Relaxed structures from a DFT study of N on O's site in amorphous Ga-Zn oxide (Ga:Zn = 2:1)

They can include metastable forms and reference structures, such as a clean host or a free molecule. Learned potentials proposed many of the starting structures, and made any amorphous part.

A periodic cell (Ga48NO95Zn24, charge +1), relaxed in r2SCAN:
168
Lattice="12.7882 0 0 0 12.7882 0 0 0 12.7882" pbc="T T T"
O 12.44 1.496 0.108
O 8.917 6.328 0.119
Ga 2.326 7.662 0.148
O 8.499 10.511 0.118
Ga 5.626 3.453 0.161
O 5.991 5.32 0.312
Zn 5.123 9.077 0.497
O 6.997 2.312 0.595
Zn 7.156 6.976 0.593
O 0.998 6.423 0.653
O 11.152 11.881 0.667
O 3.717 0.697 0.765
Ga 0.036 12.677 0.936
Ga 11.884 3.105 1.093
O 4.07 7.475 1.106
O 1.565 9.024 1.247
Zn 2.037 4.712 1.277
O 10.924 8.998 1.253
Ga 4.301 11.807 1.314
O 7.97 0.029 1.388
O 5.769 10.69 1.517
Zn 9.939 0.278 1.604
Zn 12.597 8.092 1.597
Ga 7.552 11.005 1.609
Ga 9.612 5.82 1.717
O 0.792 3.394 1.829
O 10.481 2.075 1.936
O 4.87 3.351 1.878
O 10.883 4.539 1.886
Ga 6.999 1.375 2.219
Ga 3.969 1.792 2.255
O 7.466 7.82 2.325
O 8.263 4.699 2.39
Zn 6.372 4.551 2.487
Zn 9.344 8.767 2.482
O 5.387 0.616 2.713
Ga 9.49 3.346 2.829
Ga 4.058 6.817 2.832
Zn 2.494 9.51 2.842
O 3.24 11.425 2.772
O 0.41 12.647 2.75
O 2.658 5.637 2.885
O 9.97 7.008 3.087
O 8.379 10.335 3.104
O 5.527 5.952 3.439
O 7.921 2.318 3.489
O 0.159 7.363 3.47
O 10.204 12.436 3.47
O 2.738 1.963 3.59
Zn 0.887 2.89 3.657
O 3.763 8.41 3.716
Ga 1.846 12.038 3.807
Ga 6.908 7.142 3.91
Ga 11.848 0.05 4.059
Ga 1.354 6.078 4.083
O 1.3 10.289 4.13
Ga 11.3 7.366 4.284
Ga 8.881 11.543 4.397
Zn 5.502 12.432 4.374
O 12.286 1.779 4.486
O 0.427 4.575 4.635
O 10.948 9.159 4.633
O 7.442 12.714 4.59
O 9.868 3.627 4.694
O 7.755 6.004 5.122
Ga 12.605 9.961 5.088
Ga 8.139 1.525 5.174
Ga 4.576 9.027 5.232
O 5.19 10.784 5.246
O 1.956 0.161 5.434
Ga 3.105 1.651 5.401
Ga 9.341 5.239 5.449
O 6.046 7.929 5.37
O 12.265 11.76 5.52
O 4.854 1.119 5.62
Ga 11.003 2.388 5.601
O 10.98 6.134 5.637
O 2.312 6.418 5.632
O 9.754 1.095 5.968
Zn 3.366 4.932 6.116
O 9.285 11.135 6.112
Ga 12.404 4.954 6.23
O 2.636 3.171 6.312
Zn 6.399 6.312 6.549
O 0.048 8.789 6.468
Zn 10.156 9.446 6.452
O 7.377 2.442 6.646
O 3.517 8.981 6.762
O 11.694 3.402 6.933
Ga 0.745 12.67 6.938
Zn 1.598 7.562 7.022
Ga 5.581 11.158 7.001
Ga 5.877 1.408 7.13
O 4.955 5.137 7.161
Ga 10.285 12.346 7.242
O 9.115 5.014 7.298
O 11.901 0.712 7.426
O 9.277 8.005 7.4
O 6.592 12.545 7.594
N 0.257 5.995 7.66
O 6.224 9.637 7.758
O 1.111 11.082 7.818
O 3.935 11.623 7.751
O 11.01 10.658 7.95
Ga 8.416 3.427 7.951
Ga 2.746 10.183 7.998
O 1.962 0.907 8.082
Zn 2.108 2.788 8.146
Ga 12.657 9.653 8.117
Ga 10.01 6.464 8.212
Zn 4.87 8.289 8.216
Ga 7.723 8.666 8.194
O 6.665 7.136 8.376
O 4.734 1.781 8.531
Ga 11.722 2.251 8.54
O 11.787 6.021 8.546
O 3.45 7.012 8.723
O 1.511 8.742 8.675
Ga 3.562 0.324 8.771
O 9.823 2.564 8.801
O 9.311 12.539 8.833
Ga 4.351 5.431 8.876
O 0.396 3.31 9.242
O 7.176 3.814 9.197
Ga 0.956 5.067 9.153
O 2.89 4.258 9.345
O 11.549 8.684 9.31
Zn 7.414 11.909 9.302
O 8.379 9.909 9.434
O 3.787 9.642 9.637
Zn 7.219 5.697 9.692
Ga 10.262 9.998 9.662
Ga 9.192 1.23 9.922
Zn 6.05 2.408 9.926
O 9.113 6.323 9.857
Ga 2.663 8.114 10.063
O 11.905 1.305 10.177
O 7.326 0.99 10.308
O 5.365 5.516 10.399
O 3.703 12.494 10.488
O 1.028 6.146 10.584
Zn 12.642 7.921 10.596
Ga 4.558 10.88 10.826
O 6.393 10.938 10.801
Ga 3.198 3.54 11.103
O 10.984 10.908 11.08
Ga 0.153 2.377 11.233
O 1.996 2.199 11.265
O 4.876 2.827 11.406
Ga 9.763 7.017 11.45
O 1.426 8.72 11.438
O 9.478 8.819 11.391
Ga 7.677 9.622 11.412
O 3.574 7.442 11.537
Zn 11.19 12.781 11.466
O 9.597 1.059 11.691
Zn 2.65 0.508 11.935
O 11.526 6.916 11.871
Ga 4.619 6.039 12.048
O 12.287 3.915 12.113
Ga 0.014 5.641 12.071
O 6.519 8.345 12.138
Zn 7.786 0.949 12.258
O 3.229 4.768 12.474
Zn 1.777 10.307 12.476
O 1.261 12.069 12.543
O 3.847 10.562 12.574
Ga 10.392 10.176 12.714

A periodic cell (Ga48NO95Zn24, charge +1), relaxed in HSE06:
168
Lattice="12.7882 0 0 0 12.7882 0 0 0 12.7882" pbc="T T T"
O 12.444 1.495 0.115
O 8.913 6.323 0.116
O 8.494 10.516 0.12
Ga 5.618 3.456 0.161
Ga 2.326 7.658 0.152
O 5.971 5.322 0.299
Zn 5.123 9.082 0.493
O 6.989 2.32 0.595
O 0.999 6.418 0.639
Zn 7.151 6.974 0.585
O 11.155 11.89 0.669
O 3.723 0.692 0.774
Ga 0.038 12.676 0.941
Ga 11.877 3.104 1.093
O 4.047 7.511 1.126
O 1.56 9.021 1.245
O 10.923 9.014 1.247
Zn 2.027 4.725 1.285
Ga 4.293 11.801 1.314
O 7.972 0.038 1.386
O 5.77 10.705 1.511
Zn 9.942 0.275 1.624
Zn 12.596 8.111 1.607
Ga 7.549 11.018 1.606
Ga 9.594 5.813 1.716
O 0.777 3.406 1.831
O 10.478 2.079 1.935
O 4.875 3.341 1.876
O 10.86 4.531 1.874
Ga 6.999 1.379 2.213
Ga 3.977 1.785 2.261
O 7.469 7.809 2.325
O 8.252 4.692 2.391
Zn 6.359 4.545 2.502
Zn 9.336 8.768 2.465
O 5.396 0.624 2.72
Ga 9.486 3.345 2.823
Ga 4.051 6.831 2.835
Zn 2.495 9.505 2.843
O 3.229 11.423 2.767
O 0.411 12.641 2.753
O 2.652 5.654 2.893
O 9.974 7.011 3.066
O 8.382 10.346 3.095
O 5.521 5.964 3.429
O 7.923 2.309 3.486
O 0.148 7.353 3.471
O 10.216 12.431 3.481
O 2.749 1.977 3.59
Zn 0.885 2.894 3.655
O 3.755 8.409 3.737
Ga 1.839 12.022 3.809
Ga 6.91 7.136 3.906
Ga 11.857 0.047 4.065
Ga 1.349 6.085 4.093
O 1.289 10.28 4.123
Ga 11.288 7.359 4.273
Ga 8.889 11.54 4.397
Zn 5.522 12.439 4.385
O 12.281 1.777 4.482
O 0.433 4.58 4.646
O 10.96 9.145 4.645
O 7.458 12.712 4.598
O 9.861 3.623 4.689
O 7.757 6 5.117
Ga 12.607 9.956 5.093
Ga 8.148 1.524 5.17
Ga 4.59 9.031 5.233
O 5.201 10.786 5.25
O 1.959 0.16 5.423
Ga 3.107 1.649 5.394
Ga 9.335 5.23 5.446
O 6.055 7.93 5.358
O 12.286 11.756 5.515
O 4.852 1.118 5.622
Ga 11 2.389 5.59
O 10.972 6.121 5.617
O 2.286 6.417 5.649
O 9.759 1.097 5.966
Zn 3.36 4.931 6.104
O 9.311 11.134 6.105
Ga 12.391 4.95 6.227
O 2.644 3.165 6.306
Zn 6.395 6.32 6.543
O 0.038 8.809 6.491
Zn 10.172 9.443 6.464
O 7.381 2.429 6.643
O 3.557 8.994 6.772
O 11.688 3.394 6.924
Ga 0.755 12.665 6.937
Zn 1.536 7.537 7.045
Ga 5.579 11.145 7.006
Ga 5.88 1.396 7.125
O 4.942 5.153 7.154
Ga 10.287 12.345 7.245
O 9.117 5.005 7.294
O 11.908 0.703 7.426
O 9.284 8.004 7.415
O 6.585 12.536 7.591
N 0.216 5.98 7.677
O 6.245 9.637 7.758
O 1.127 11.085 7.824
O 3.942 11.614 7.762
Ga 8.418 3.417 7.944
Ga 2.755 10.172 7.996
O 11.012 10.665 7.958
O 1.976 0.9 8.071
Zn 2.1 2.78 8.133
Ga 12.669 9.676 8.135
Ga 9.995 6.452 8.215
Zn 4.88 8.294 8.222
Ga 7.732 8.664 8.203
O 6.673 7.136 8.371
O 4.746 1.765 8.527
Ga 11.723 2.241 8.535
O 11.781 6.057 8.533
O 3.458 7.019 8.741
O 1.525 8.746 8.675
Ga 3.568 0.318 8.768
O 9.824 2.557 8.79
O 9.309 12.545 8.829
Ga 4.339 5.433 8.865
O 0.396 3.304 9.22
O 7.186 3.805 9.188
Ga 0.952 5.055 9.153
O 2.882 4.259 9.34
O 11.579 8.728 9.339
Zn 7.415 11.914 9.301
O 8.389 9.898 9.445
O 3.795 9.647 9.645
Zn 7.22 5.687 9.681
Ga 10.267 10.009 9.667
Ga 9.188 1.235 9.913
Zn 6.049 2.406 9.925
O 9.113 6.323 9.861
Ga 2.682 8.126 10.07
O 11.912 1.31 10.176
O 7.332 0.995 10.308
O 5.359 5.503 10.38
O 3.706 12.496 10.485
O 1.011 6.125 10.583
Zn 12.654 7.907 10.601
Ga 4.564 10.89 10.825
O 6.396 10.934 10.793
Ga 3.191 3.534 11.097
O 10.956 10.925 11.088
Ga 0.149 2.371 11.243
O 1.989 2.199 11.264
O 4.872 2.839 11.404
O 1.443 8.713 11.438
O 9.474 8.818 11.405
Ga 7.681 9.626 11.416
Zn 11.183 0.007 11.475
Ga 9.76 7.019 11.454
O 3.577 7.429 11.547
O 9.602 1.089 11.676
Zn 2.65 0.507 11.939
O 11.521 6.906 11.862
Ga 4.609 6.013 12.016
O 12.285 3.908 12.115
Ga 0.003 5.634 12.071
O 6.524 8.356 12.142
Zn 7.801 0.977 12.257
O 3.225 4.756 12.467
Zn 1.785 10.304 12.479
O 3.853 10.571 12.569
O 1.263 12.066 12.555
Ga 10.383 10.186 12.715

A periodic cell (Ga48NO95Zn24, net moment 1 μB), relaxed in r2SCAN:
168
Lattice="12.7882 0 0 0 12.7882 0 0 0 12.7882" pbc="T T T"
O 12.429 1.512 0.102
O 8.499 10.533 0.116
Ga 5.644 3.441 0.184
O 8.881 6.337 0.154
Ga 2.326 7.663 0.175
O 5.978 5.312 0.337
Zn 5.118 9.084 0.545
O 7.041 2.32 0.599
O 0.974 6.433 0.612
Zn 7.115 6.979 0.611
O 11.149 11.893 0.646
O 3.708 0.715 0.781
Ga 0.029 12.701 0.942
Ga 11.869 3.106 1.097
O 4.074 7.469 1.102
Zn 1.998 4.68 1.213
O 10.925 9.02 1.247
O 1.565 9.027 1.265
Ga 4.314 11.834 1.333
O 7.973 0.034 1.396
O 5.774 10.706 1.532
Zn 9.941 0.276 1.605
Zn 12.589 8.091 1.595
Ga 7.557 11.014 1.616
Ga 9.596 5.821 1.737
O 0.767 3.39 1.846
O 10.457 2.079 1.929
O 4.917 3.321 1.913
O 10.862 4.536 1.899
Ga 6.996 1.384 2.22
Ga 3.962 1.794 2.284
O 7.455 7.838 2.33
O 8.249 4.702 2.412
Zn 6.357 4.578 2.509
Zn 9.336 8.768 2.463
O 5.389 0.604 2.714
Ga 9.475 3.345 2.839
O 2.621 5.653 2.758
Zn 2.503 9.545 2.843
O 3.239 11.464 2.782
O 0.401 12.63 2.755
Ga 4.014 6.83 2.866
O 9.985 7.033 3.069
O 8.383 10.334 3.107
O 5.507 5.981 3.443
O 0.172 7.368 3.447
O 7.921 2.307 3.5
O 10.213 12.419 3.465
O 2.731 1.977 3.611
O 3.888 8.519 3.613
Zn 0.876 2.965 3.7
Ga 1.845 12.06 3.824
Ga 6.881 7.173 3.917
Ga 1.382 6.068 4.048
Ga 11.85 0.044 4.076
O 1.325 10.303 4.151
Ga 11.322 7.36 4.271
Ga 8.891 11.538 4.402
Zn 5.504 12.429 4.387
O 12.278 1.786 4.455
O 7.449 12.703 4.598
O 9.845 3.633 4.706
O 0.419 4.637 4.674
O 10.978 9.146 4.67
O 7.75 6.032 5.102
Ga 12.641 9.942 5.119
Ga 8.158 1.511 5.18
Ga 4.57 9.026 5.23
O 2.669 6.545 5.294
O 5.166 10.791 5.271
Ga 3.093 1.674 5.433
O 6.051 7.951 5.395
O 1.949 0.175 5.453
Ga 9.325 5.253 5.458
O 12.264 11.745 5.532
O 4.842 1.108 5.627
Ga 11.016 2.417 5.58
O 10.967 6.139 5.608
O 9.787 1.091 5.948
Zn 3.339 4.965 6.089
O 9.301 11.12 6.114
O 2.642 3.198 6.323
Ga 12.381 5.06 6.345
O 0.167 8.717 6.441
Zn 10.141 9.411 6.455
O 7.376 2.411 6.647
Zn 6.392 6.301 6.554
O 3.494 8.977 6.76
O 11.763 3.381 6.907
Zn 1.903 7.548 6.909
Ga 5.551 11.158 7.024
Ga 0.764 12.678 6.976
Ga 5.882 1.377 7.13
O 4.946 5.151 7.155
Ga 10.329 12.318 7.23
O 8.974 5.02 7.285
O 11.908 0.692 7.445
N 1.025 5.801 7.35
O 9.253 7.992 7.431
O 6.615 12.517 7.577
O 6.201 9.643 7.79
O 1.101 11.067 7.829
O 3.911 11.63 7.78
O 11.039 10.595 7.931
Ga 8.376 3.41 7.958
Ga 2.737 10.179 8.041
O 1.949 0.987 8.081
Ga 12.684 9.552 8.09
Zn 2.046 2.926 8.18
Ga 7.706 8.671 8.208
O 11.515 5.734 8.323
Ga 9.869 6.417 8.287
Zn 4.897 8.276 8.272
O 6.67 7.135 8.385
O 4.779 1.726 8.548
Ga 11.723 2.264 8.524
O 3.511 7.02 8.739
O 1.53 8.724 8.677
Ga 3.526 0.357 8.782
O 9.814 2.557 8.778
O 9.347 12.513 8.82
Ga 4.326 5.38 8.881
Ga 0.366 5.259 9.034
O 7.161 3.789 9.228
O 0.325 3.396 9.275
O 11.541 8.608 9.302
Zn 7.43 11.897 9.291
O 3.08 4.099 9.365
O 8.386 9.919 9.432
Ga 10.278 9.969 9.641
Zn 7.155 5.681 9.736
O 3.774 9.632 9.668
Ga 9.214 1.21 9.902
Zn 6.044 2.377 9.949
O 8.998 6.333 9.934
Ga 2.634 8.069 10.059
O 11.914 1.311 10.167
O 7.351 0.964 10.3
O 5.347 5.521 10.427
O 0.886 6.193 10.492
O 3.669 12.493 10.494
Zn 12.597 8.038 10.72
Ga 4.544 10.887 10.834
O 6.382 10.94 10.797
Ga 3.232 3.493 11.09
O 11.02 10.878 11.06
Ga 0.145 2.419 11.212
O 1.976 2.196 11.287
O 9.463 8.833 11.397
Ga 7.664 9.636 11.421
Zn 11.223 12.768 11.44
O 4.901 2.762 11.46
Ga 9.715 7.028 11.487
O 3.51 7.383 11.537
O 1.428 8.748 11.457
O 9.619 1.034 11.672
O 11.476 6.935 11.912
Zn 2.633 0.517 11.953
Ga 12.776 5.662 12.036
O 12.262 3.935 12.122
Ga 4.59 6.012 12.068
O 6.508 8.367 12.161
Zn 7.813 0.958 12.253
O 3.233 4.716 12.475
Zn 1.796 10.32 12.504
O 3.854 10.579 12.595
O 1.249 12.073 12.556
Ga 10.391 10.191 12.706

A periodic cell (Ga48NO95Zn24, net moment 1 μB), relaxed in HSE06:
168
Lattice="12.7882 0 0 0 12.7882 0 0 0 12.7882" pbc="T T T"
O 12.43 1.508 0.103
O 8.495 10.537 0.121
Ga 5.639 3.445 0.186
O 8.877 6.334 0.155
Ga 2.323 7.657 0.174
O 5.958 5.314 0.326
Zn 5.117 9.091 0.537
O 7.035 2.327 0.602
O 0.974 6.425 0.597
Zn 7.109 6.976 0.606
O 11.151 11.9 0.65
O 3.716 0.711 0.787
Ga 0.029 12.7 0.947
Ga 11.861 3.103 1.094
O 4.052 7.502 1.116
Zn 1.99 4.692 1.221
O 10.924 9.036 1.242
O 1.561 9.024 1.26
Ga 4.307 11.829 1.333
O 7.974 0.041 1.395
O 5.775 10.719 1.526
Zn 9.944 0.273 1.626
Zn 12.588 8.111 1.608
Ga 7.554 11.026 1.615
Ga 9.579 5.816 1.739
O 0.752 3.398 1.844
O 10.456 2.08 1.93
O 4.923 3.311 1.913
O 10.839 4.527 1.885
Ga 6.996 1.386 2.215
Ga 3.971 1.786 2.288
O 7.457 7.828 2.333
O 8.239 4.696 2.416
Zn 9.327 8.769 2.448
Zn 6.346 4.569 2.529
O 5.398 0.609 2.72
Ga 9.472 3.345 2.833
O 2.617 5.667 2.764
Zn 2.503 9.544 2.841
O 3.229 11.466 2.776
O 0.4 12.635 2.758
Ga 4.009 6.843 2.862
O 9.992 7.037 3.05
O 8.387 10.345 3.099
O 5.501 5.99 3.434
O 7.923 2.298 3.497
O 0.162 7.358 3.451
O 10.224 12.415 3.477
O 2.741 1.986 3.609
O 3.871 8.514 3.636
Zn 0.869 2.967 3.694
Ga 1.836 12.051 3.822
Ga 6.88 7.168 3.915
Ga 11.857 0.044 4.084
Ga 1.38 6.071 4.056
O 1.305 10.3 4.13
Ga 11.312 7.352 4.265
Ga 8.897 11.537 4.402
Zn 5.52 12.434 4.397
O 12.274 1.785 4.457
O 7.462 12.701 4.605
O 9.838 3.63 4.7
O 0.422 4.64 4.678
O 10.992 9.13 4.691
O 7.753 6.03 5.096
Ga 12.644 9.94 5.126
Ga 8.165 1.51 5.176
Ga 4.579 9.028 5.233
O 2.652 6.534 5.31
O 5.171 10.79 5.277
O 1.95 0.174 5.444
Ga 3.094 1.67 5.425
O 6.054 7.95 5.386
Ga 9.318 5.244 5.457
O 12.284 11.744 5.529
O 4.838 1.105 5.63
Ga 11.012 2.42 5.575
O 10.958 6.126 5.592
O 9.789 1.096 5.947
Zn 3.365 4.954 6.067
O 9.321 11.124 6.108
O 2.653 3.193 6.313
Ga 12.37 5.057 6.337
O 0.185 8.741 6.458
Zn 10.147 9.411 6.468
O 7.376 2.399 6.644
Zn 6.4 6.309 6.554
O 3.515 8.982 6.769
O 11.752 3.382 6.901
Zn 1.904 7.551 6.916
Ga 5.552 11.147 7.029
Ga 0.771 12.676 6.975
Ga 5.883 1.365 7.125
O 4.948 5.16 7.155
Ga 10.331 12.32 7.234
O 8.959 5.012 7.28
O 11.913 0.688 7.442
N 0.998 5.805 7.357
O 9.255 7.99 7.446
O 6.609 12.508 7.575
O 6.218 9.641 7.786
O 1.115 11.076 7.84
O 3.919 11.623 7.789
O 11.044 10.602 7.933
Ga 8.373 3.4 7.952
Ga 2.746 10.176 8.043
O 1.962 0.984 8.07
Ga 12.701 9.572 8.101
Zn 2.047 2.925 8.169
Ga 7.713 8.671 8.22
O 11.496 5.744 8.317
Ga 9.848 6.404 8.29
Zn 4.906 8.277 8.276
O 6.675 7.138 8.386
O 4.79 1.709 8.545
Ga 11.721 2.258 8.52
O 3.514 7.022 8.749
O 1.548 8.736 8.685
Ga 3.53 0.352 8.778
O 9.811 2.551 8.765
O 9.348 12.519 8.817
Ga 4.315 5.379 8.873
Ga 0.329 5.249 9.031
O 7.17 3.778 9.225
O 0.32 3.391 9.258
O 11.569 8.65 9.32
Zn 7.434 11.902 9.29
O 3.088 4.087 9.362
O 8.398 9.912 9.442
Ga 10.287 9.984 9.642
Zn 7.154 5.669 9.728
O 3.791 9.636 9.673
Ga 9.211 1.215 9.894
Zn 6.042 2.373 9.949
O 8.994 6.336 9.941
Ga 2.658 8.085 10.065
O 11.917 1.315 10.163
O 7.358 0.966 10.301
O 5.341 5.513 10.409
O 0.856 6.168 10.49
O 3.669 12.492 10.49
Zn 12.612 8.01 10.714
Ga 4.553 10.897 10.832
O 6.387 10.936 10.791
Ga 3.228 3.484 11.086
O 10.993 10.896 11.068
Ga 0.141 2.413 11.215
O 1.97 2.194 11.286
O 9.458 8.834 11.411
Ga 7.669 9.64 11.427
O 4.901 2.772 11.461
Ga 9.709 7.032 11.493
O 3.511 7.368 11.544
O 1.443 8.738 11.456
Zn 11.216 12.784 11.451
O 9.623 1.066 11.658
O 11.468 6.928 11.906
Zn 2.632 0.513 11.956
Ga 12.759 5.654 12.039
Ga 4.579 5.986 12.04
O 12.258 3.926 12.122
O 6.514 8.378 12.165
Zn 7.827 0.984 12.252
O 3.228 4.704 12.469
Zn 1.803 10.316 12.503
O 3.86 10.589 12.589
O 1.252 12.068 12.572
Ga 10.383 10.201 12.706

A periodic cell (Ga48NO95Zn24, charge -1), relaxed in r2SCAN:
168
Lattice="12.7882 0 0 0 12.7882 0 0 0 12.7882" pbc="T T T"
O 12.416 1.516 0.08
O 8.879 6.355 0.148
O 8.491 10.55 0.112
Ga 5.655 3.445 0.185
Ga 2.344 7.66 0.222
O 5.971 5.318 0.335
O 7.058 2.33 0.595
O 0.97 6.435 0.593
Zn 7.107 6.983 0.615
Zn 5.102 9.06 0.595
O 11.149 11.9 0.652
O 3.736 0.711 0.763
Ga 0.025 12.72 0.948
Ga 11.875 3.112 1.092
Zn 1.99 4.668 1.185
O 4.047 7.479 1.174
O 10.906 9.027 1.23
O 1.554 9.036 1.28
Ga 4.315 11.827 1.328
O 7.977 0.043 1.393
O 5.778 10.706 1.539
Zn 9.943 0.287 1.608
Zn 12.572 8.1 1.57
Ga 7.556 11.026 1.617
Ga 9.587 5.83 1.733
O 0.771 3.375 1.846
O 10.461 2.089 1.929
O 4.93 3.31 1.913
O 10.853 4.543 1.885
Ga 7.003 1.396 2.216
Ga 3.974 1.78 2.273
O 7.454 7.844 2.333
O 8.235 4.706 2.393
Zn 6.337 4.605 2.513
Zn 9.328 8.769 2.455
O 5.407 0.601 2.712
O 2.601 5.638 2.72
Ga 9.476 3.361 2.834
O 3.231 11.479 2.773
O 0.391 12.644 2.76
Zn 2.499 9.553 2.858
Ga 3.958 6.842 2.974
O 9.97 7.035 3.073
O 8.389 10.342 3.103
O 5.5 6.004 3.449
O 0.141 7.384 3.402
O 7.933 2.312 3.496
O 10.221 12.429 3.463
O 2.722 1.901 3.583
O 3.952 8.597 3.587
Zn 0.904 2.99 3.716
Ga 1.846 12.085 3.819
Ga 6.878 7.182 3.924
Ga 1.357 6.084 4.001
Ga 11.849 0.07 4.091
O 1.312 10.324 4.146
Ga 11.317 7.368 4.268
Ga 8.905 11.541 4.399
Zn 5.526 12.42 4.384
O 12.289 1.81 4.454
O 0.392 4.665 4.64
O 7.468 12.71 4.595
O 9.842 3.659 4.697
O 10.972 9.158 4.664
O 7.747 6.033 5.109
Ga 12.631 9.962 5.119
Ga 8.182 1.519 5.173
O 2.671 6.671 5.152
Ga 4.56 9.034 5.246
O 5.173 10.797 5.287
Ga 3.113 1.653 5.414
O 6.048 7.961 5.404
O 1.961 0.153 5.47
Ga 9.345 5.286 5.465
O 12.247 11.761 5.543
O 4.863 1.091 5.615
Ga 11.036 2.472 5.574
O 10.995 6.156 5.612
O 9.818 1.118 5.934
O 9.313 11.134 6.112
O 2.6 3.14 6.269
Zn 2.997 5.068 6.297
Ga 12.477 5.114 6.392
O 0.151 8.732 6.441
Zn 6.302 6.272 6.518
Zn 10.145 9.418 6.459
O 7.389 2.407 6.641
O 3.497 8.973 6.779
O 11.775 3.421 6.91
Zn 1.84 7.511 6.883
Ga 5.543 11.156 7.043
Ga 0.785 12.699 7.004
Ga 5.894 1.369 7.12
O 4.831 5.186 7.125
Ga 10.36 12.338 7.215
O 9.002 5.021 7.287
N 1.29 5.606 7.298
O 9.267 7.996 7.433
O 11.927 0.716 7.451
O 6.627 12.509 7.573
O 6.196 9.64 7.808
O 1.105 11.072 7.84
O 3.906 11.636 7.796
Ga 8.387 3.416 7.945
O 11.049 10.613 7.923
O 1.938 1.007 8.122
Zn 2.003 2.987 8.12
Ga 12.69 9.562 8.095
Ga 2.737 10.169 8.056
Ga 7.707 8.657 8.195
O 11.576 5.807 8.293
Ga 9.909 6.413 8.286
Zn 4.894 8.264 8.273
O 6.67 7.121 8.357
O 4.803 1.714 8.544
Ga 11.739 2.311 8.516
O 1.524 8.713 8.679
Ga 3.522 0.375 8.788
O 9.819 2.567 8.771
O 3.535 7.033 8.812
O 9.364 12.52 8.806
Ga 0.47 5.346 8.949
Ga 4.309 5.371 8.877
O 7.161 3.794 9.205
O 0.317 3.449 9.303
O 11.538 8.647 9.318
Zn 7.443 11.896 9.283
O 3.111 4.053 9.369
O 8.383 9.925 9.417
Ga 10.272 10.008 9.627
Zn 7.156 5.688 9.705
O 3.754 9.646 9.689
Ga 9.235 1.212 9.892
Zn 6.055 2.381 9.939
O 9.004 6.34 9.923
Ga 2.627 8.067 10.088
O 11.908 1.337 10.156
O 7.366 0.965 10.289
O 5.355 5.507 10.419
O 0.917 6.237 10.472
O 3.677 12.506 10.502
Zn 12.605 8.059 10.716
Ga 4.541 10.893 10.842
O 6.381 10.946 10.797
Ga 3.248 3.466 11.087
O 10.994 10.916 11.057
Ga 0.151 2.463 11.172
O 1.973 2.196 11.317
O 9.449 8.846 11.398
Ga 7.653 9.641 11.427
Zn 11.242 0.017 11.456
O 4.922 2.748 11.465
Ga 9.714 7.042 11.476
O 1.431 8.757 11.474
O 3.531 7.408 11.581
O 9.621 1.052 11.669
O 11.477 6.941 11.891
Zn 2.626 0.512 11.957
Ga 0.004 5.678 11.993
Ga 4.588 6.001 12.047
O 12.277 3.953 12.127
Zn 7.815 0.964 12.242
O 6.498 8.38 12.179
O 3.238 4.706 12.458
Zn 1.802 10.32 12.523
O 3.856 10.581 12.605
O 1.248 12.073 12.574
Ga 10.379 10.211 12.697
